Relaxed surfaces of BaAg4Cd (Cmmm)

Miller indices refer to the conventional cell with roughly a = 6.0 Å, b = 9.9 Å, c = 4.6 Å. A slab's termination, or an adsorbate's site, needn't be the most stable one. Unless it was free, the lattice is the bulk crystal's, which may come from another functional.

A (110) slab (12 Ag, 3 Ba and 3 Cd atoms), relaxed in PBEsol with the first 6 atoms held:
18
Lattice="4.5731 0 0 0 5.8247 0 0 0 29.2849" pbc="T T F"
Ba 0 2.899 12.952
Ag 2.287 5.811 12.952
Ag 0 5.784 14.623
Cd 2.287 1.436 15.478
Ag 2.287 4.349 15.478
Ag 0 2.913 16.333
Ba 0 0.006 7.825
Ag 2.287 2.912 8.008
Ag 0 2.88 9.631
Ag 2.287 1.423 10.418
Cd 2.287 4.371 10.435
Ag 0 0.018 11.246
Ag 2.287 2.905 18.009
Ba 0 5.794 17.996
Ag 0 2.865 19.822
Ag 2.287 1.389 20.404
Cd 2.287 4.34 20.553
Ag 0 0.025 21.114

A (110) slab (24 Ag, 6 Ba and 6 Cd atoms), relaxed in PBEsol with the first 14 atoms held:
36
Lattice="4.5731 0 0 0 11.6494 0 0 0 30.9557" pbc="T T F"
Ag 0 2.885 12.952
Ag 0 8.71 12.952
Ag 2.287 1.45 13.807
Cd 2.287 4.362 13.807
Ag 2.287 7.274 13.807
Cd 2.287 10.187 13.807
Ag 0 0.014 14.662
Ag 0 5.839 14.662
Ba 0 2.899 16.333
Ag 2.287 5.811 16.333
Ba 0 8.724 16.333
Ag 2.287 11.636 16.333
Ag 0 5.784 18.004
Ag 0 11.609 18.004
Ag 0 5.799 8.18
Cd 2.287 7.301 8.719
Cd 2.287 1.432 8.844
Ag 2.287 4.402 8.843
Ag 2.287 10.299 9.028
Ag 0 3.032 9.557
Ag 0 8.656 9.576
Ba 0 11.643 11.195
Ag 2.287 2.926 11.298
Ba 0 5.827 11.309
Ag 2.287 8.707 11.305
Cd 2.287 7.238 18.834
Ag 2.287 10.2 18.836
Cd 2.287 1.416 18.864
Ag 2.287 4.375 18.851
Ag 0 8.739 19.594
Ag 0 2.929 19.679
Ag 2.287 8.718 21.236
Ag 2.287 2.911 21.291
Ba 0 5.931 21.471
Ba 0 11.491 21.457
Ag 0 2.887 22.668

A (010) slab (12 Ag, 3 Ba and 3 Cd atoms), relaxed in PBEsol with the first 6 atoms held:
18
Lattice="4.5731 0 0 0 5.8379 0 0 0 29.2151" pbc="T T F"
Ag 0 2.919 12.941
Ag 2.287 1.459 13.754
Ag 2.287 4.378 13.754
Ag 0 0 14.568
Cd 2.287 0 16.275
Ba 0 2.919 16.275
Ag 0 0 8.13
Ag 2.287 1.416 8.797
Ag 2.287 4.422 8.797
Ag 0 2.919 9.322
Ba 0 0 11.24
Cd 2.287 2.919 11.225
Ag 0 0 18.007
Ag 2.287 1.435 18.792
Ag 2.287 4.403 18.792
Ag 0 2.919 19.543
Cd 2.287 2.919 21.231
Ba 0 0 21.367

A (131) slab (40 Ag, 10 Ba and 10 Cd atoms), relaxed in PBEsol:
60
Lattice="7.4054 0 0 1.0459 14.7946 0 0 0 28.0824" pbc="T T F"
Ag 8.1 14.431 8.352
Ba 5.605 12.077 8.894
Ba 5.048 4.774 8.966
Cd 4.797 1.002 9.174
Ag 7.395 2.26 9.172
Ag 2.661 7.245 9.199
Cd 5.335 8.421 9.19
Ag 7.943 9.516 9.16
Ag 1.84 12.108 9.236
Ag 3.281 14.55 9.244
Ag 1.373 4.779 9.258
Ag 2.538 2.348 10.321
Ag 3.048 9.769 10.338
Ag 3.453 12.288 11.53
Ag 3.705 0.006 11.627
Ag 5.042 2.548 11.58
Cd 7.654 3.68 11.593
Ag 2.901 4.87 11.577
Ag 4.205 7.394 11.596
Ba 7.882 7.359 11.574
Ag 5.549 9.943 11.609
Cd 8.174 11.049 11.608
Ba 8.418 14.762 11.58
Ag 5.409 5.052 12.799
Ag 5.937 12.444 12.828
Ag 5.118 0.181 14.044
Ba 2.824 2.627 14.041
Ag 6.527 2.627 14.041
Ag 0.531 5.074 14.039
Cd 3.086 6.329 14.046
Ag 5.638 7.579 14.023
Ba 3.347 10.025 14.041
Ag 7.05 10.025 14.041
Cd 3.608 13.721 14.037
Ag 1.056 12.471 14.06
Ag 0.239 0.203 15.283
Ag 0.757 7.606 15.255
Ag 2.747 0.385 16.505
Cd 5.4 1.575 16.489
Ag 0.606 2.707 16.503
Ag 1.943 5.249 16.456
Ba 5.682 5.288 16.502
Cd 5.925 9.001 16.475
Ag 1.145 10.107 16.473
Ag 2.489 12.655 16.487
Ba 6.217 12.69 16.508
Ag 3.241 7.762 16.552
Ag 3.646 10.28 17.745
Ag 3.11 2.907 17.761
Ag 4.275 0.476 18.824
Ag 3.413 5.5 18.838
Ag 4.854 7.942 18.847
Ag 5.658 2.995 18.91
Cd 0.851 4.253 18.909
Ag 6.157 10.534 18.922
Cd 1.359 11.628 18.893
Ag 4.033 12.805 18.884
Ba 0.6 0.481 19.117
Ba 1.089 7.973 19.188
Ag 6 5.618 19.731

A (201) slab (40 Ag, 10 Ba and 10 Cd atoms), relaxed in PBEsol:
60
Lattice="7.4054 0 0 -1.0874 14.7708 0 0 0 28.1022" pbc="T T F"
Cd -0.824 14.508 8.188
Ba 1.766 11.99 8.879
Ba 2.275 4.892 8.971
Ag 2.538 0.933 9.249
Ag 0.089 2.333 9.242
Ag 4.715 7.223 9.208
Ag -0.502 9.503 9.209
Ag 6.04 4.802 9.279
Ag 2.031 8.392 9.284
Ag 5.589 12.117 9.251
Ag 4.015 14.47 9.272
Cd 4.863 2.342 10.27
Cd 4.339 9.759 10.323
Ag 2.318 2.557 11.529
Ag 3.965 12.29 11.542
Ag 3.693 0.018 11.645
Ag -0.267 3.704 11.627
Ag 4.511 4.869 11.59
Ba -0.514 7.351 11.599
Ag 3.202 7.381 11.626
Ag 1.787 9.895 11.602
Ag -0.808 11.035 11.625
Ba -1.056 14.753 11.566
Cd 2.003 5.032 12.841
Cd 1.444 12.412 12.805
Ag 6.85 5.065 14.048
Ag 6.297 12.442 14.045
Ag 3.766 13.708 14.034
Ag 2.312 0.183 14.054
Ag 0.879 2.624 14.051
Ba 4.581 2.624 14.051
Ag 4.309 6.311 14.068
Ag 1.778 7.576 14.057
Ag 0.335 10.009 14.051
Ba 4.038 10.009 14.051
Cd 7.16 0.215 15.262
Cd 6.631 7.606 15.297
Ag 4.652 0.378 16.512
Ag 2.024 1.544 16.475
Ag 5.47 5.23 16.457
Ba 1.725 5.266 16.536
Ag 1.478 8.983 16.477
Ag 6.288 10.123 16.501
Ag 4.873 12.637 16.476
Ba 1.184 12.667 16.503
Ag 6.844 2.69 16.573
Ag 4.11 7.728 16.56
Cd 4.3 2.906 17.832
Cd 3.736 10.259 17.779
Ag 3.123 0.446 18.823
Ag 4.06 5.549 18.83
Ag 6.044 11.626 18.819
Ag 1.669 2.915 18.86
Ag 6.625 4.314 18.853
Ag 2.486 7.901 18.852
Ag 1.172 10.515 18.893
Ag 3.36 12.795 18.894
Ba 6.888 0.356 19.131
Ba 6.309 8.028 19.224
Cd 1.494 5.51 19.914

A (221) slab (40 Ag, 10 Ba and 10 Cd atoms), relaxed in PBEsol:
60
Lattice="10.8504 0 0 3.1409 11.2179 0 0 0 26.8554" pbc="T T F"
Ba 10.776 0.06 7.982
Ag 5.309 1.503 8.806
Ag 6.881 7.161 8.924
Ag 2.604 2.082 9.083
Cd 8.771 5.044 9.091
Ag 4.26 8.056 9.087
Cd 10.438 10.681 9.06
Ag 8.04 2.299 9.168
Ag 9.591 7.989 9.237
Ag 12.325 8.583 9.419
Ag 10.733 3.053 9.478
Ba 5.154 4.577 9.679
Ba 6.957 10.168 10.035
Ag 10.939 6.016 10.662
Ag 9.252 0.471 10.909
Ag 1.101 1.179 11.232
Cd 1.88 3.984 11.202
Ag 2.688 6.832 11.228
Cd 3.47 9.618 11.24
Ag 6.548 1.173 11.296
Ag 8.226 6.757 11.359
Ag 3.861 1.979 11.597
Ag 5.44 7.449 11.557
Ba 9.237 3.515 12.341
Ba 10.826 8.999 12.328
Ag 3.936 4.945 12.837
Ag 5.436 10.611 13.031
Ag 4.997 0.106 13.428
Ag 10.422 0.106 13.428
Cd 5.812 2.914 13.425
Ag 6.567 5.715 13.428
Ag 11.993 5.715 13.428
Cd 7.322 8.516 13.43
Ag 7.699 0.82 13.824
Ag 9.198 6.486 14.018
Ba 2.309 2.431 14.528
Ba 3.898 7.915 14.514
Ag 7.695 3.982 15.298
Ag 9.273 9.452 15.259
Ag 4.909 4.673 15.497
Cd 9.665 1.812 15.615
Ag 10.446 4.599 15.627
Ag 6.587 10.257 15.56
Ag 12.033 10.251 15.623
Cd 11.255 7.446 15.653
Ag 3.883 10.959 15.946
Ag 2.196 5.414 16.193
Ba 6.178 1.262 16.82
Ba 7.98 6.853 17.176
Ag 0.81 2.847 17.436
Ag 2.402 8.378 17.377
Ag 3.543 3.441 17.619
Ag 5.095 9.131 17.688
Cd 2.697 0.75 17.795
Ag 8.875 3.374 17.768
Cd 4.364 6.386 17.764
Ag 10.53 9.348 17.773
Ag 6.254 4.269 17.931
Ag 7.825 9.928 18.049
Ba 10.068 0.152 18.873

A (130) slab (40 Ag, 10 Ba and 10 Cd atoms), relaxed in PBEsol:
60
Lattice="9.1461 0 0 0 10.1039 0 0 0 30.3616" pbc="T T F"
Cd 6.86 2.62 8.026
Ag 6.86 7.623 8.186
Ba 4.649 0.012 9.255
Ba 9.07 0.012 9.255
Ag 0.011 6.591 9.446
Ag 4.562 6.591 9.446
Ag 0.01 3.487 9.522
Ag 4.563 3.487 9.522
Ag 6.86 5.058 9.481
Ag 2.287 5.024 9.567
Cd 2.287 7.642 10.704
Ag 2.287 2.47 10.763
Ag 6.86 2.51 10.861
Cd 6.86 7.561 10.911
Ag 2.287 10.096 12.131
Ag 0.003 1.634 12.217
Ag 4.571 1.634 12.217
Ag 6.86 10.099 12.249
Ba 0.028 5.051 12.321
Ba 4.545 5.051 12.321
Ag 0.019 8.461 12.266
Ag 4.554 8.461 12.266
Cd 2.287 2.481 13.711
Ag 2.287 7.574 13.702
Ag 6.86 7.601 13.749
Cd 6.86 2.484 13.754
Ag 0.002 3.346 15.197
Ag 4.571 3.346 15.197
Ag 2.287 5.033 15.175
Ag 6.86 5.04 15.187
Ag 4.575 6.728 15.165
Ag 9.144 6.728 15.165
Ba 0 10.089 15.181
Ba 4.573 10.089 15.181
Ag 2.287 2.473 16.613
Cd 2.287 7.589 16.608
Ag 6.86 2.499 16.66
Cd 6.86 7.592 16.65
Ba 4.601 5.022 18.04
Ba 9.118 5.022 18.04
Ag 4.592 1.613 18.096
Ag 9.127 1.613 18.096
Ag 4.576 8.44 18.144
Ag 9.144 8.44 18.144
Ag 2.287 10.078 18.113
Ag 6.86 10.081 18.23
Cd 2.287 2.512 19.451
Ag 2.287 7.563 19.501
Ag 6.86 7.604 19.599
Cd 6.86 2.431 19.658
Ag 6.86 5.049 20.795
Ag 4.583 6.587 20.839
Ag 9.136 6.587 20.839
Ag 4.585 3.483 20.915
Ag 9.135 3.483 20.915
Ag 2.287 5.015 20.881
Ba 0.076 10.062 21.107
Ba 4.497 10.062 21.107
Ag 2.287 2.45 22.176
Cd 2.287 7.453 22.336

A (041) slab (40 Ag, 10 Ba and 10 Cd atoms), relaxed in PBEsol:
60
Lattice="10.8434 0 0 3.143 11.2447 0 0 0 26.8363" pbc="T T F"
Ba 10.46 0.113 7.974
Ag 5.368 1.519 8.754
Ag 6.882 7.179 8.851
Cd 2.595 2.165 9.003
Cd 4.211 8.06 8.995
Ag 8.067 2.333 9.192
Ag 8.747 5.053 9.182
Ag 9.592 7.987 9.179
Ag 10.424 10.684 9.193
Ag 12.288 8.59 9.434
Ag 10.751 3.145 9.462
Ba 5.305 4.555 9.822
Ba 6.999 10.19 9.959
Ag 10.977 6.008 10.591
Ag 9.225 0.466 10.949
Ag 1.093 1.192 11.171
Ag 1.917 3.988 11.223
Ag 2.712 6.833 11.22
Ag 3.455 9.66 11.177
Cd 6.533 1.224 11.327
Cd 8.193 6.786 11.321
Ag 3.832 1.98 11.618
Ag 5.418 7.558 11.567
Ba 10.829 9.048 12.329
Ba 9.258 3.52 12.361
Ag 3.953 4.946 12.852
Ag 5.464 10.604 12.919
Ag 5.007 0.116 13.418
Cd 10.429 0.116 13.418
Ag 6.579 5.738 13.418
Cd 12 5.738 13.418
Ag 7.353 8.552 13.378
Ag 5.804 2.924 13.459
Ag 7.694 0.873 13.917
Ag 9.205 6.53 13.985
Ba 2.329 2.429 14.507
Ba 3.899 7.956 14.475
Ag 9.325 9.497 15.218
Ag 7.739 3.919 15.27
Cd 4.964 4.69 15.515
Cd 6.624 10.252 15.51
Ag 10.446 4.644 15.617
Ag 11.241 7.488 15.613
Ag 9.703 1.816 15.659
Ag 12.065 10.285 15.665
Ag 3.933 11.01 15.888
Ag 2.181 5.469 16.245
Ba 6.159 1.287 16.877
Ba 7.853 6.922 17.015
Ag 0.87 2.886 17.402
Ag 2.407 8.332 17.374
Ag 2.733 0.792 17.644
Ag 5.09 9.144 17.645
Ag 3.565 3.49 17.657
Ag 4.41 6.423 17.654
Cd 8.947 3.417 17.841
Cd 10.562 9.312 17.833
Ag 6.276 4.298 17.985
Ag 7.789 9.958 18.082
Ba 10.398 0.119 18.862

A (100) slab (40 Ag, 10 Ba and 10 Cd atoms), relaxed in PBEsol:
60
Lattice="9.1461 0 0 0 10.081 0 0 0 30.3946" pbc="T T F"
Ag 2.287 2.413 8.158
Ag 6.86 7.668 8.158
Ba 0 0 9.195
Ba 4.573 0 9.195
Cd 6.86 4.993 9.364
Cd 2.287 5.088 9.364
Ag 0.016 3.444 9.507
Ag 4.557 3.444 9.507
Ag 4.589 6.637 9.507
Ag 9.13 6.637 9.507
Ag 6.86 2.47 10.757
Ag 2.287 7.611 10.757
Ag 2.287 2.531 10.887
Ag 6.86 7.55 10.887
Cd 6.86 0.002 12.223
Ag 4.585 1.678 12.228
Ag 9.134 1.678 12.228
Ag 0.012 8.403 12.228
Ag 4.561 8.403 12.228
Cd 2.287 10.079 12.223
Ba 0 5.041 12.324
Ba 4.573 5.041 12.324
Ag 2.287 2.497 13.74
Ag 6.86 2.504 13.734
Ag 2.287 7.577 13.734
Ag 6.86 7.584 13.74
Ba 0 0 15.197
Ba 4.573 0 15.197
Ag 0.001 3.311 15.197
Ag 4.572 3.311 15.197
Cd 2.287 5.041 15.197
Cd 6.86 5.04 15.197
Ag 4.574 6.77 15.197
Ag 9.145 6.77 15.197
Ag 2.287 2.497 16.654
Ag 6.86 2.504 16.661
Ag 2.287 7.577 16.661
Ag 6.86 7.584 16.654
Ba 0 5.041 18.071
Ba 4.573 5.041 18.071
Cd 6.86 0.002 18.172
Ag 4.585 1.678 18.167
Ag 9.134 1.678 18.167
Ag 0.012 8.403 18.167
Ag 4.561 8.403 18.167
Cd 2.287 10.079 18.172
Ag 2.287 2.531 19.508
Ag 6.86 7.55 19.508
Ag 6.86 2.47 19.637
Ag 2.287 7.611 19.637
Ag 0.016 3.444 20.888
Ag 4.557 3.444 20.888
Ag 4.589 6.637 20.888
Ag 9.13 6.637 20.888
Cd 6.86 4.993 21.03
Cd 2.287 5.088 21.03
Ba 0 0 21.199
Ba 4.573 0 21.199
Ag 2.287 2.413 22.237
Ag 6.86 7.668 22.237
